Relaxed structures: Fd-3m SrPd2(100) on F-43m InP(110)

5 cells of SrPd2(100) on 6 of InP(110), with [031] along [001]; the film is strained by +0.8% and −5.0% in the plane and +2.9% along its normal. The learned potential PET-MAD placed the film on the substrate, for up to three pairs of terminations. DFT then relaxed up to 6 Å on each side of the interface, with the rest of the substrate held and the rest of the film rigid, and the same atoms of each slab alone.

The interface (66 In, 66 P, 60 Pd and 30 Sr atoms), relaxed in r2SCAN+rVV10:
222
Lattice="0 11.772 0 -12.4861 0 0 0 0 48" pbc="T T F"
P -10.407 4.235 6.952
P -6.245 4.235 6.952
P -2.083 4.235 6.952
P -10.407 10.121 6.952
P -6.245 10.121 6.952
P -2.083 10.121 6.952
In -8.327 5.468 7.613
In -4.165 5.468 7.613
In -0.003 5.468 7.613
In -8.327 11.354 7.613
In -4.165 11.354 7.613
In -0.003 11.354 7.613
In -10.403 2.93 9.173
In -6.24 2.93 9.173
In -2.079 2.93 9.173
In -10.403 8.816 9.173
In -6.24 8.816 9.173
In -2.079 8.816 9.173
P -12.484 1.466 9.273
P -8.322 1.466 9.273
P -4.16 1.466 9.273
P -12.484 7.352 9.273
P -8.322 7.352 9.273
P -4.16 7.352 9.273
P -10.404 4.383 11.307
P -6.242 4.383 11.307
P -2.08 4.383 11.307
P -10.404 10.269 11.307
P -6.242 10.269 11.307
P -2.08 10.269 11.307
In -12.484 5.865 11.367
In -8.322 5.865 11.367
In -4.16 5.865 11.367
In -12.484 11.752 11.367
In -8.322 11.752 11.367
In -4.16 11.752 11.367
P -8.324 1.472 13.413
P -4.162 1.472 13.413
P 0 1.472 13.413
In -10.405 2.943 13.413
In -6.243 2.943 13.413
In -2.081 2.943 13.413
P -8.324 7.358 13.413
P -4.162 7.358 13.413
P 0 7.358 13.413
In -10.405 8.829 13.413
In -6.243 8.829 13.413
In -2.081 8.829 13.413
In -8.324 0 15.494
In -4.162 0 15.494
In 0 0 15.494
P -10.405 4.415 15.494
P -6.243 4.415 15.494
P -2.081 4.415 15.494
In -8.324 5.886 15.494
In -4.162 5.886 15.494
In 0 5.886 15.494
P -10.405 10.3 15.494
P -6.243 10.3 15.494
P -2.081 10.3 15.494
P -8.324 1.472 17.575
P -4.162 1.472 17.575
P 0 1.472 17.575
In -10.405 2.943 17.575
In -6.243 2.943 17.575
In -2.081 2.943 17.575
P -8.324 7.358 17.575
P -4.162 7.358 17.575
P 0 7.358 17.575
In -10.405 8.829 17.575
In -6.243 8.829 17.575
In -2.081 8.829 17.575
In -8.324 0 19.656
In -4.162 0 19.656
In 0 0 19.656
P -10.405 4.415 19.656
P -6.243 4.415 19.656
P -2.081 4.415 19.656
In -8.324 5.886 19.656
In -4.162 5.886 19.656
In 0 5.886 19.656
P -10.405 10.3 19.656
P -6.243 10.3 19.656
P -2.081 10.3 19.656
P -8.324 1.472 21.737
P -4.162 1.472 21.737
P 0 1.472 21.737
In -10.405 2.943 21.737
In -6.243 2.943 21.737
In -2.081 2.943 21.737
P -8.324 7.358 21.737
P -4.162 7.358 21.737
P 0 7.358 21.737
In -10.405 8.829 21.737
In -6.243 8.829 21.737
In -2.081 8.829 21.737
P -10.443 4.488 23.729
P -6.233 4.406 23.838
In -8.315 5.864 23.789
In -4.175 5.918 23.828
In -0.073 5.902 23.82
P -6.223 10.247 23.849
P -10.404 10.268 23.824
In -8.305 11.702 23.764
In 0 11.736 23.783
In -4.166 11.771 23.827
P -2.129 4.389 23.856
P -2.086 10.277 23.865
P -8.341 1.481 25.755
P -12.463 1.555 25.77
In -10.358 3.013 25.752
P -8.369 7.226 25.912
P -0.002 7.349 25.927
P -4.187 7.417 25.943
In -10.362 8.808 25.928
P -4.237 1.428 25.969
In -2.123 2.909 25.973
In -6.286 2.952 25.951
In -6.398 8.778 25.959
In -2.071 8.853 26.014
In -3.994 5.509 27.567
In -4.546 11.287 27.631
In -12.315 0.033 27.733
In -12.271 5.635 27.795
In -8.699 0.336 27.958
P -10.207 4.139 27.983
P -6.186 4.322 28.13
In -8.38 5.874 28.111
P -10.413 10.126 28.083
P -6.748 10.167 28.093
P -2.169 10.434 28.101
P -1.957 4.123 28.247
Sr -0.13 8.638 29.677
Pd -3.572 10.066 29.949
Pd -10.973 0.579 30.01
Pd -6.155 3.064 30.034
Pd -3.583 4.292 30.002
Pd -1.158 5.562 30.047
Pd -10.798 6.355 29.954
Pd -8.47 7.725 30.003
Pd -6.022 9.098 29.987
Pd -1.091 11.397 30.015
Pd -8.576 1.892 30.087
Sr -3.507 1.378 30.511
Sr -11.368 3.469 30.568
Sr -6.022 6.077 30.675
Sr -8.56 10.625 30.76
Pd -10.393 8.314 31.934
Pd -6.662 1.258 31.966
Pd -0.465 1.284 31.999
Pd -7.931 3.611 32.048
Pd -1.763 3.639 32.006
Pd -9.068 5.96 31.969
Pd -3.005 6.017 32.038
Pd -4.263 8.316 31.969
Pd -11.676 10.67 31.987
Pd -5.369 10.743 31.99
Sr -12.358 6.124 32.763
Sr -2.252 10.533 32.754
Sr -9.834 1.305 32.91
Sr -4.834 3.628 32.938
Sr -7.289 8.333 32.959
Pd -4.792 0.714 33.938
Pd -2.327 1.831 33.94
Pd -12.332 3.084 33.94
Pd -9.862 4.237 33.917
Pd -9.772 10.105 33.912
Pd -7.326 5.389 33.995
Pd -4.859 6.579 33.967
Pd -2.334 7.748 33.985
Pd -12.289 8.928 33.963
Pd -7.298 11.284 33.952
Sr -12.341 0.093 34.876
Sr -7.325 2.449 34.907
Sr -2.302 4.812 34.891
Sr -9.841 7.153 34.877
Sr -4.779 9.549 34.89
Pd -9.185 0.11 35.937
Pd -2.953 0.101 35.935
Pd -10.444 2.455 35.935
Pd -4.191 2.464 35.937
Pd -11.682 4.819 35.937
Pd -5.45 4.81 35.935
Pd -6.688 7.173 35.937
Pd -0.456 7.164 35.935
Pd -7.947 9.518 35.935
Pd -1.693 9.527 35.937
Sr -6.073 0.102 36.925
Sr -1.079 2.456 36.925
Sr -8.57 4.811 36.925
Sr -3.576 7.165 36.925
Sr -11.068 9.52 36.925
Pd -11.052 0.682 37.974
Pd -8.58 1.881 37.977
Pd -6.057 3.037 37.974
Pd -3.586 4.235 37.977
Pd -1.063 5.391 37.974
Pd -11.078 6.59 37.977
Pd -8.554 7.746 37.974
Pd -6.083 8.944 37.977
Pd -3.56 10.1 37.974
Pd -1.089 11.298 37.977
Sr -3.575 1.278 38.823
Sr -11.067 3.632 38.823
Sr -6.072 5.987 38.823
Sr -1.078 8.341 38.823
Sr -8.57 10.696 38.823
Pd -6.715 1.234 39.918
Pd -0.426 1.325 39.931
Pd -1.721 3.588 39.918
Pd -7.918 3.68 39.931
Pd -9.212 5.943 39.918
Pd -2.923 6.034 39.931
Pd -4.218 8.297 39.918
Pd -10.415 8.389 39.931
Pd -11.71 10.652 39.918
Pd -5.42 10.743 39.931
Sr -9.814 1.279 41.08
Sr -4.82 3.634 41.08
Sr -12.312 5.988 41.08
Sr -7.317 8.342 41.08
Sr -2.323 10.697 41.08

The strained slab of Fd-3m SrPd2(100) alone (60 Pd and 30 Sr atoms), relaxed in r2SCAN+rVV10:
90
Lattice="0 11.772 0 -12.4861 0 0 0 0 24" pbc="T T F"
Pd -11.077 0.67 6.513
Pd -8.578 1.873 6.515
Pd -6.082 3.025 6.514
Pd -3.583 4.227 6.515
Pd -1.086 5.378 6.514
Pd -11.075 6.583 6.514
Pd -8.578 7.732 6.513
Pd -6.082 8.938 6.515
Pd -3.585 10.087 6.513
Pd -1.087 11.291 6.514
Sr -3.588 1.27 6.779
Sr -11.077 3.626 6.786
Sr -6.08 5.981 6.788
Sr -1.088 8.335 6.78
Sr -8.585 10.687 6.78
Pd -6.711 1.244 8.408
Pd -0.456 1.297 8.409
Pd -1.715 3.599 8.408
Pd -7.947 3.651 8.41
Pd -9.207 5.954 8.409
Pd -2.952 6.006 8.409
Pd -4.213 8.308 8.408
Pd -10.444 8.361 8.409
Pd -11.705 10.662 8.407
Pd -5.45 10.715 8.41
Sr -9.827 1.271 9.257
Sr -4.832 3.624 9.257
Sr -12.324 5.982 9.257
Sr -7.331 8.337 9.257
Sr -2.336 10.689 9.256
Pd -4.846 6.555 10.349
Pd -4.818 0.697 10.351
Pd -2.349 1.847 10.351
Pd -12.309 3.051 10.351
Pd -9.841 4.201 10.35
Pd -7.315 5.406 10.351
Pd -2.321 7.76 10.351
Pd -12.338 8.91 10.35
Pd -9.813 10.115 10.351
Pd -7.343 11.265 10.351
Sr -12.324 0.094 11.286
Sr -7.329 2.449 11.285
Sr -2.336 4.802 11.286
Sr -9.826 7.157 11.287
Sr -4.832 9.51 11.286
Pd -9.196 0.099 12.34
Pd -2.964 0.09 12.338
Pd -10.456 2.444 12.338
Pd -4.202 2.453 12.34
Pd -11.694 4.808 12.34
Pd -5.461 4.799 12.338
Pd -6.699 7.162 12.34
Pd -0.467 7.153 12.338
Pd -7.958 9.508 12.338
Pd -1.705 9.516 12.34
Sr -6.084 0.091 13.329
Sr -1.09 2.446 13.329
Sr -8.582 4.8 13.329
Sr -3.587 7.154 13.329
Sr -11.079 9.509 13.329
Pd -11.063 0.672 14.378
Pd -8.592 1.87 14.38
Pd -6.068 3.026 14.378
Pd -3.597 4.224 14.38
Pd -1.074 5.38 14.378
Pd -11.089 6.579 14.38
Pd -8.566 7.735 14.378
Pd -6.095 8.933 14.38
Pd -3.571 10.089 14.378
Pd -1.1 11.287 14.38
Sr -3.587 1.267 15.226
Sr -11.078 3.622 15.226
Sr -6.084 5.976 15.226
Sr -1.089 8.33 15.226
Sr -8.581 10.685 15.226
Pd -6.726 1.223 16.322
Pd -0.437 1.315 16.334
Pd -1.732 3.577 16.322
Pd -7.929 3.669 16.334
Pd -9.224 5.932 16.322
Pd -2.934 6.023 16.334
Pd -4.229 8.286 16.322
Pd -10.426 8.378 16.334
Pd -11.721 10.641 16.322
Pd -5.432 10.732 16.334
Sr -9.826 1.268 17.484
Sr -4.831 3.623 17.484
Sr -12.323 5.977 17.484
Sr -7.328 8.332 17.484
Sr -2.334 10.686 17.484

The interface (66 In, 66 P, 60 Pd and 30 Sr atoms), relaxed in r2SCAN+rVV10:
222
Lattice="0 11.772 0 -12.4861 0 0 0 0 48" pbc="T T F"
P -10.407 4.235 7.112
P -6.245 4.235 7.112
P -2.083 4.235 7.112
P -10.407 10.121 7.112
P -6.245 10.121 7.112
P -2.083 10.121 7.112
In -8.327 5.468 7.773
In -4.165 5.468 7.773
In -0.003 5.468 7.773
In -8.327 11.354 7.773
In -4.165 11.354 7.773
In -0.003 11.354 7.773
In -10.403 2.93 9.333
In -6.24 2.93 9.333
In -2.079 2.93 9.333
In -10.403 8.816 9.333
In -6.24 8.816 9.333
In -2.079 8.816 9.333
P -12.484 1.466 9.433
P -8.322 1.466 9.433
P -4.16 1.466 9.433
P -12.484 7.352 9.433
P -8.322 7.352 9.433
P -4.16 7.352 9.433
P -10.404 4.383 11.466
P -6.242 4.383 11.466
P -2.08 4.383 11.466
In -12.484 5.865 11.526
In -8.322 5.865 11.526
In -4.16 5.865 11.526
P -10.404 10.269 11.466
P -6.242 10.269 11.466
P -2.08 10.269 11.466
In -12.484 11.752 11.526
In -8.322 11.752 11.526
In -4.16 11.752 11.526
P -8.324 1.472 13.573
P -4.162 1.472 13.573
P 0 1.472 13.573
In -10.405 2.943 13.573
In -6.243 2.943 13.573
In -2.081 2.943 13.573
P -8.324 7.358 13.573
P -4.162 7.358 13.573
P 0 7.358 13.573
In -10.405 8.829 13.573
In -6.243 8.829 13.573
In -2.081 8.829 13.573
In -8.324 0 15.654
In -4.162 0 15.654
In 0 0 15.654
P -10.405 4.415 15.654
P -6.243 4.415 15.654
P -2.081 4.415 15.654
In -8.324 5.886 15.654
In -4.162 5.886 15.654
In 0 5.886 15.654
P -10.405 10.3 15.654
P -6.243 10.3 15.654
P -2.081 10.3 15.654
P -8.324 1.472 17.735
P -4.162 1.472 17.735
P 0 1.472 17.735
In -10.405 2.943 17.735
In -6.243 2.943 17.735
In -2.081 2.943 17.735
P -8.324 7.358 17.735
P -4.162 7.358 17.735
P 0 7.358 17.735
In -10.405 8.829 17.735
In -6.243 8.829 17.735
In -2.081 8.829 17.735
In -8.324 0 19.816
In -4.162 0 19.816
In 0 0 19.816
P -10.405 4.415 19.816
P -6.243 4.415 19.816
P -2.081 4.415 19.816
In -8.324 5.886 19.816
In -4.162 5.886 19.816
In 0 5.886 19.816
P -10.405 10.3 19.816
P -6.243 10.3 19.816
P -2.081 10.3 19.816
P -8.324 1.472 21.897
P -4.162 1.472 21.897
P 0 1.472 21.897
In -10.405 2.943 21.897
In -6.243 2.943 21.897
In -2.081 2.943 21.897
P -8.324 7.358 21.897
P -4.162 7.358 21.897
P 0 7.358 21.897
In -10.405 8.829 21.897
In -6.243 8.829 21.897
In -2.081 8.829 21.897
In -4.103 5.713 23.834
P -6.201 10.465 23.817
P -6.28 4.452 23.921
In -8.356 5.892 23.936
P -2.039 10.349 23.945
In -8.362 0.039 24.036
P -10.404 4.375 24.045
P -1.978 4.362 24.013
In -12.448 5.918 24.027
In -12.462 0.096 24.072
In -4.089 0.12 24.065
P -10.432 10.316 24.056
In -5.915 8.851 25.653
P -8.286 7.591 25.847
In -1.961 8.601 25.769
P -4.047 7.176 25.852
P -4.128 1.741 26.044
P -8.218 1.522 26.114
In -10.453 2.789 26.082
In -6.247 3.196 26.114
In -1.921 3.034 26.238
P -0.034 1.301 26.341
P -12.392 7.184 26.263
In -10.497 8.938 26.251
In -8.939 5.86 27.686
P -2.936 9.773 27.837
P -5.071 10.269 27.764
P -6.311 5.025 28.093
In -3.971 6.145 28.21
In -7.823 0.67 28.544
In -4.562 1.179 28.532
P -10.133 3.774 28.483
P -1.901 4.594 28.504
Sr -7.094 8.124 28.568
In -11.908 5.622 28.692
P -11.241 9.871 28.688
Pd -6.589 2.916 28.95
In -1.773 11.618 28.99
Sr -11.204 1.107 29.227
Pd -2.134 2.418 29.188
Pd -10.235 7.769 29.188
Pd -9.08 10.355 29.255
Pd -4.172 8.524 29.401
Sr -1.065 8.223 29.74
Sr -5.98 10.601 30.584
Sr -4.313 3.943 30.695
Sr -7.937 5.274 30.712
Pd -1.147 5.162 30.831
Pd -8.617 2.458 30.918
Pd -10.881 3.892 30.903
Pd -3.44 0.646 31.069
Pd -3.363 6.633 31.125
Pd -11.112 9.834 31.112
Pd -6.008 1.582 31.175
Pd -5.912 7.575 31.291
Pd -8.468 8.624 31.273
Pd -0.931 11.12 31.384
Sr -0.975 2.329 32.004
Sr -10.986 6.859 31.982
Sr -8.751 11.641 32.102
Sr -3.345 9.353 32.321
Pd -10.463 2.241 33.117
Pd -1.469 6.921 33.086
Pd -4.048 2.244 33.213
Pd -9.231 4.558 33.206
Pd -2.764 4.617 33.189
Pd -7.866 6.906 33.242
Pd -0.305 9.266 33.217
Pd -11.554 11.615 33.236
Pd -6.629 9.299 33.251
Pd -5.317 11.677 33.267
Sr -7.144 2.428 33.898
Sr -4.827 6.706 33.983
Sr -12.224 4.584 34.174
Sr -9.732 9.233 34.2
Sr -2.183 11.719 34.221
Pd -9.714 0.455 35.174
Pd -12.211 1.632 35.175
Pd -2.223 2.809 35.174
Pd -4.719 3.987 35.175
Pd -7.217 5.164 35.174
Pd -9.714 6.341 35.175
Pd -12.211 7.518 35.174
Pd -2.222 8.696 35.175
Pd -4.72 9.873 35.174
Pd -7.216 11.05 35.175
Sr -4.716 1.048 36.168
Sr -9.711 3.403 36.168
Sr -2.219 5.757 36.168
Sr -7.214 8.112 36.168
Sr -12.208 10.466 36.168
Pd -7.848 1.023 37.182
Pd -1.601 1.04 37.154
Pd -6.595 3.395 37.154
Pd -0.356 3.377 37.182
Pd -11.59 5.749 37.154
Pd -5.35 5.731 37.182
Pd -10.345 8.086 37.182
Pd -4.098 8.103 37.154
Pd -2.853 10.44 37.182
Pd -9.092 10.458 37.154
Sr -10.976 1.071 38.229
Sr -3.485 3.426 38.229
Sr -8.479 5.78 38.229
Sr -0.987 8.134 38.229
Sr -5.982 10.489 38.229
Pd -3.483 0.449 39.083
Pd -5.99 1.615 39.11
Pd -8.477 2.803 39.083
Pd -10.984 3.969 39.11
Pd -0.986 5.157 39.083
Pd -3.493 6.324 39.11
Pd -5.98 7.512 39.083
Pd -8.487 8.678 39.11
Pd -10.975 9.866 39.083
Pd -0.995 11.033 39.11
Sr -1.01 2.264 40.514
Sr -6.005 4.618 40.514
Sr -10.999 6.973 40.514
Sr -3.507 9.327 40.514
Sr -8.502 11.682 40.514
Pd -4.144 2.216 40.916
Pd -9.139 4.571 40.916
Pd -1.647 6.925 40.916
Pd -6.642 9.28 40.916
Pd -11.636 11.634 40.916

The strained slab of Fd-3m SrPd2(100) alone (60 Pd and 30 Sr atoms), relaxed in r2SCAN+rVV10:
90
Lattice="0 11.772 0 -12.4861 0 0 0 0 25.6" pbc="T T F"
Sr -7.44 7.797 6.719
Pd -10.32 8.365 7.206
Pd -7.753 1.23 7.34
Pd -4.266 8.199 7.308
Pd -8.874 10.616 7.339
Pd -1.644 1.134 7.43
Sr -5.552 11.013 7.67
Sr -10.983 1.093 7.792
Sr -0.983 8.294 7.904
Sr -3.39 3.534 7.996
Pd -5.934 1.856 9.23
Pd -11.072 3.957 9.246
Pd -0.976 5.258 9.209
Pd -3.489 6.441 9.18
Pd -10.959 9.993 9.197
Pd -3.441 0.595 9.289
Pd -8.583 2.839 9.26
Pd -5.953 7.699 9.258
Pd -8.429 8.819 9.276
Pd -0.987 11.113 9.261
Sr -6.371 4.816 9.733
Sr -10.65 6.819 9.757
Sr -8.384 11.733 10.114
Sr -0.938 2.308 10.185
Sr -3.498 9.396 10.156
Pd -2.874 4.693 11.15
Pd -1.589 7.045 11.124
Pd -0.317 9.333 11.145
Pd -10.367 2.292 11.225
Pd -4.119 2.395 11.162
Pd -9.1 4.644 11.207
Pd -7.833 7.033 11.217
Pd -6.572 9.415 11.206
Pd -11.571 11.718 11.171
Pd -5.32 11.762 11.184
Sr -7.181 2.363 12.145
Sr -12.204 4.738 12.136
Sr -4.756 6.946 12.14
Sr -9.761 9.329 12.132
Sr -2.219 11.724 12.196
Pd -9.718 0.548 13.166
Pd -12.215 1.726 13.166
Pd -2.227 2.903 13.166
Pd -4.723 4.08 13.166
Pd -7.221 5.257 13.166
Pd -9.718 6.435 13.166
Pd -12.216 7.612 13.166
Pd -2.226 8.789 13.166
Pd -4.724 9.966 13.166
Pd -7.22 11.144 13.166
Sr -4.721 1.142 14.159
Sr -9.715 3.497 14.159
Sr -2.223 5.851 14.159
Sr -7.218 8.205 14.159
Sr -12.212 10.56 14.159
Pd -1.605 1.134 15.145
Pd -6.599 3.488 15.145
Pd -11.594 5.843 15.145
Pd -4.102 8.197 15.145
Pd -9.097 10.551 15.145
Pd -7.852 1.116 15.174
Pd -0.36 3.471 15.174
Pd -5.354 5.825 15.174
Pd -10.349 8.179 15.174
Pd -2.857 10.534 15.174
Sr -10.98 1.165 16.221
Sr -3.489 3.519 16.221
Sr -8.483 5.874 16.221
Sr -0.992 8.228 16.221
Sr -5.986 10.582 16.221
Pd -3.487 0.542 17.074
Pd -5.994 1.709 17.101
Pd -8.482 2.897 17.074
Pd -10.988 4.063 17.101
Pd -0.99 5.251 17.074
Pd -3.497 6.417 17.101
Pd -5.984 7.605 17.074
Pd -8.491 8.772 17.101
Pd -10.979 9.96 17.074
Pd -0.999 11.126 17.101
Sr -8.506 0.003 18.506
Sr -1.014 2.357 18.506
Sr -6.009 4.712 18.506
Sr -11.003 7.066 18.506
Sr -3.512 9.421 18.506
Pd -4.148 2.31 18.908
Pd -9.143 4.664 18.908
Pd -1.651 7.019 18.908
Pd -6.646 9.373 18.908
Pd -11.64 11.727 18.908

The interface (66 In, 66 P, 60 Pd and 30 Sr atoms), relaxed in r2SCAN+rVV10:
222
Lattice="0 11.772 0 -12.4861 0 0 0 0 48" pbc="T T F"
P -10.407 4.235 7.324
P -6.245 4.235 7.324
P -2.083 4.235 7.324
P -10.407 10.121 7.324
P -6.245 10.121 7.324
P -2.083 10.121 7.324
In -8.327 5.468 7.985
In -4.165 5.468 7.985
In -0.003 5.468 7.985
In -8.327 11.354 7.985
In -4.165 11.354 7.985
In -0.003 11.354 7.985
In -10.403 2.93 9.544
In -6.24 2.93 9.544
In -2.079 2.93 9.544
In -10.403 8.816 9.544
In -6.24 8.816 9.544
In -2.079 8.816 9.544
P -12.484 1.466 9.644
P -8.322 1.466 9.644
P -4.16 1.466 9.644
P -12.484 7.352 9.644
P -8.322 7.352 9.644
P -4.16 7.352 9.644
P -10.404 4.383 11.678
P -6.242 4.383 11.678
P -2.08 4.383 11.678
In -12.484 5.865 11.738
In -8.322 5.865 11.738
In -4.16 5.865 11.738
P -10.404 10.269 11.678
P -6.242 10.269 11.678
P -2.08 10.269 11.678
In -12.484 11.752 11.738
In -8.322 11.752 11.738
In -4.16 11.752 11.738
P -8.324 1.472 13.784
P -4.162 1.472 13.784
P 0 1.472 13.784
In -10.405 2.943 13.784
In -6.243 2.943 13.784
In -2.081 2.943 13.784
P -8.324 7.358 13.784
P -4.162 7.358 13.784
P 0 7.358 13.784
In -10.405 8.829 13.784
In -6.243 8.829 13.784
In -2.081 8.829 13.784
In -8.324 0 15.865
In -4.162 0 15.865
In 0 0 15.865
P -10.405 4.415 15.865
P -6.243 4.415 15.865
P -2.081 4.415 15.865
In -8.324 5.886 15.865
In -4.162 5.886 15.865
In 0 5.886 15.865
P -10.405 10.3 15.865
P -6.243 10.3 15.865
P -2.081 10.3 15.865
P -8.324 1.472 17.946
P -4.162 1.472 17.946
P 0 1.472 17.946
In -10.405 2.943 17.946
In -6.243 2.943 17.946
In -2.081 2.943 17.946
P -8.324 7.358 17.946
P -4.162 7.358 17.946
P 0 7.358 17.946
In -10.405 8.829 17.946
In -6.243 8.829 17.946
In -2.081 8.829 17.946
In -8.324 0 20.027
In -4.162 0 20.027
In 0 0 20.027
P -10.405 4.415 20.027
P -6.243 4.415 20.027
P -2.081 4.415 20.027
In -8.324 5.886 20.027
In -4.162 5.886 20.027
In 0 5.886 20.027
P -10.405 10.3 20.027
P -6.243 10.3 20.027
P -2.081 10.3 20.027
P -8.324 1.472 22.108
P -4.162 1.472 22.108
P 0 1.472 22.108
In -10.405 2.943 22.108
In -6.243 2.943 22.108
In -2.081 2.943 22.108
P -8.324 7.358 22.108
P -4.162 7.358 22.108
P 0 7.358 22.108
In -10.405 8.829 22.108
In -6.243 8.829 22.108
In -2.081 8.829 22.108
P -10.462 4.407 24.126
P -6.274 4.414 24.099
In -8.382 5.835 24.092
P -6.256 10.467 24.058
In -4.022 11.744 24.092
In -12.411 0.077 24.241
In -0.071 5.862 24.182
P -1.925 10.282 24.18
In -8.377 0.111 24.311
P -2.128 4.356 24.327
P -10.392 10.277 24.299
In -4.2 5.908 24.353
In -6.466 8.941 26.027
In -6.088 2.832 26.13
P -8.471 7.439 26.142
P -4.117 7.832 26.166
P -4.005 1.332 26.254
In -10.431 3.076 26.259
In -1.68 8.784 26.262
P -12.409 1.349 26.46
P -8.302 1.547 26.504
P -12.37 6.98 26.469
In -10.629 8.886 26.491
In -1.965 3.048 26.596
In -4.031 10.556 27.061
P -5.19 5.024 27.159
In -7.643 5.463 27.437
In -11.533 4.808 28.23
P -6.206 10.261 28.272
P -2.087 9.926 28.621
In -6.935 0.893 28.744
In -4.29 7.225 28.686
In -0.025 11.59 28.689
P -10.944 9.491 29.015
P -2.298 4.166 29.093
Sr -3.168 0.978 29.173
Sr -8.206 8.449 29.226
Sr -10.181 2.041 29.433
Sr -0.69 7.274 29.454
P -8.764 4.804 29.551
Sr -5.66 4.369 29.945
Pd -0.555 4.108 30.609
Pd -3.059 8.759 30.596
Pd -10.661 5.253 30.776
Pd -10.487 11.075 30.759
Pd -0.615 9.988 30.894
Pd -5.569 1.655 30.954
Pd -3.118 3.017 31.049
Pd -5.573 7.401 30.972
Pd -8.108 0.512 31.051
Pd -8.015 6.272 31.151
Sr -5.565 10.408 31.37
Sr -0.592 1.153 31.826
Sr -3.01 5.868 31.861
Sr -10.589 8.162 31.852
Sr -8.165 3.325 32.104
Pd -11.249 3.449 32.816
Pd -12.462 5.811 32.805
Pd -1.235 8.156 32.831
Pd -2.526 10.487 32.805
Pd -10.096 1.032 32.872
Pd -3.702 1.074 32.866
Pd -7.428 8.185 32.893
Pd -8.75 10.477 32.891
Pd -5.002 3.408 32.984
Pd -6.174 5.796 33.031
Sr -6.779 0.941 33.913
Sr -1.831 3.457 33.93
Sr -4.363 8.211 33.883
Sr -11.881 10.501 33.9
Sr -9.39 5.803 33.953
Pd -1.866 0.476 34.843
Pd -11.854 7.556 34.844
Pd -4.348 11.072 34.845
Pd -11.879 1.685 34.859
Pd -9.379 2.816 34.883
Pd -6.861 3.998 34.914
Pd -4.331 5.198 34.905
Pd -1.853 6.394 34.85
Pd -9.353 8.732 34.873
Pd -6.862 9.897 34.888
Sr -4.357 2.252 35.884
Sr -11.849 4.607 35.884
Sr -6.854 6.961 35.884
Sr -1.86 9.316 35.884
Sr -9.352 11.67 35.884
Pd -1.238 2.24 36.873
Pd -7.477 2.264 36.868
Pd -8.729 4.594 36.873
Pd -2.482 4.619 36.868
Pd -3.735 6.948 36.873
Pd -9.974 6.973 36.868
Pd -11.227 9.303 36.873
Pd -4.98 9.328 36.868
Pd -12.471 11.682 36.868
Pd -6.232 11.657 36.873
Sr -10.605 2.251 37.952
Sr -5.61 4.606 37.952
Sr -0.616 6.96 37.952
Sr -8.108 9.315 37.952
Sr -3.113 11.669 37.952
Pd -8.092 0.507 38.799
Pd -5.616 1.649 38.797
Pd -3.098 2.862 38.799
Pd -0.621 4.003 38.797
Pd -10.589 5.216 38.799
Pd -8.113 6.358 38.797
Pd -5.595 7.571 38.799
Pd -3.119 8.712 38.797
Pd -0.601 9.925 38.799
Pd -10.61 11.067 38.797
Sr -0.618 1.074 40.36
Sr -8.109 3.428 40.36
Sr -3.115 5.782 40.36
Sr -10.607 8.137 40.36
Sr -5.612 10.491 40.36
Pd -9.99 1.074 40.704
Pd -3.73 1.081 40.699
Pd -11.221 3.435 40.699
Pd -4.995 3.428 40.704
Pd -6.227 5.79 40.699
Pd -0.001 5.783 40.704
Pd -7.493 8.137 40.704
Pd -1.232 8.144 40.699
Pd -8.724 10.498 40.699
Pd -2.498 10.491 40.704

The strained slab of Fd-3m SrPd2(100) alone (60 Pd and 30 Sr atoms), relaxed in r2SCAN+rVV10:
90
Lattice="0 11.772 0 -12.4861 0 0 0 0 24" pbc="T T F"
Sr -10.62 2.269 6.549
Sr -5.618 4.617 6.548
Sr -0.622 6.975 6.548
Sr -8.126 9.335 6.546
Sr -3.127 11.672 6.548
Pd -8.11 0.531 7.679
Pd -5.632 1.638 7.68
Pd -3.115 2.885 7.678
Pd -0.638 3.995 7.68
Pd -10.607 5.242 7.679
Pd -8.129 6.347 7.68
Pd -5.614 7.597 7.678
Pd -3.135 8.701 7.68
Pd -0.618 9.949 7.679
Pd -10.627 11.055 7.68
Sr -0.63 1.084 8.731
Sr -8.117 3.439 8.731
Sr -3.122 5.795 8.732
Sr -10.614 8.149 8.737
Sr -5.626 10.502 8.734
Pd -10.007 1.081 9.613
Pd -3.735 1.089 9.613
Pd -11.226 3.444 9.613
Pd -5.011 3.435 9.613
Pd -6.23 5.799 9.613
Pd -0.017 5.789 9.615
Pd -7.51 8.143 9.614
Pd -1.236 8.153 9.614
Pd -8.729 10.508 9.615
Pd -2.515 10.497 9.614
Sr -6.871 1.085 10.704
Sr -1.876 3.439 10.703
Sr -9.367 5.792 10.703
Sr -4.373 8.148 10.703
Sr -11.866 10.503 10.704
Pd -1.878 0.488 11.631
Pd -11.863 1.682 11.63
Pd -9.37 2.842 11.63
Pd -6.868 4.036 11.63
Pd -4.375 5.197 11.631
Pd -1.874 6.391 11.631
Pd -11.867 7.552 11.632
Pd -9.366 8.745 11.632
Pd -6.872 9.906 11.632
Pd -4.372 11.099 11.631
Sr -4.373 2.261 12.653
Sr -11.864 4.615 12.653
Sr -6.87 6.97 12.653
Sr -1.875 9.324 12.653
Sr -9.367 11.679 12.653
Pd -1.253 2.248 13.642
Pd -7.492 2.273 13.637
Pd -8.745 4.603 13.642
Pd -2.498 4.627 13.637
Pd -9.99 6.982 13.637
Pd -3.751 6.957 13.642
Pd -11.242 9.312 13.642
Pd -4.995 9.336 13.637
Pd -6.248 11.666 13.642
Pd -0.001 11.691 13.637
Sr -10.62 2.26 14.721
Sr -5.626 4.614 14.721
Sr -0.631 6.969 14.721
Sr -8.123 9.323 14.721
Sr -3.129 11.678 14.721
Pd -8.108 0.516 15.568
Pd -5.631 1.658 15.566
Pd -3.113 2.87 15.568
Pd -0.637 4.012 15.566
Pd -10.605 5.225 15.568
Pd -8.129 6.367 15.566
Pd -5.611 7.579 15.568
Pd -3.134 8.721 15.566
Pd -0.616 9.934 15.568
Pd -10.626 11.075 15.566
Sr -0.633 1.082 17.129
Sr -8.125 3.437 17.129
Sr -3.13 5.791 17.129
Sr -10.622 8.146 17.129
Sr -5.628 10.5 17.129
Pd -10.005 1.083 17.473
Pd -3.745 1.09 17.468
Pd -11.237 3.444 17.468
Pd -5.011 3.437 17.473
Pd -6.243 5.798 17.468
Pd -0.017 5.791 17.473
Pd -7.508 8.146 17.473
Pd -1.248 8.153 17.468
Pd -8.74 10.507 17.468
Pd -2.514 10.5 17.473
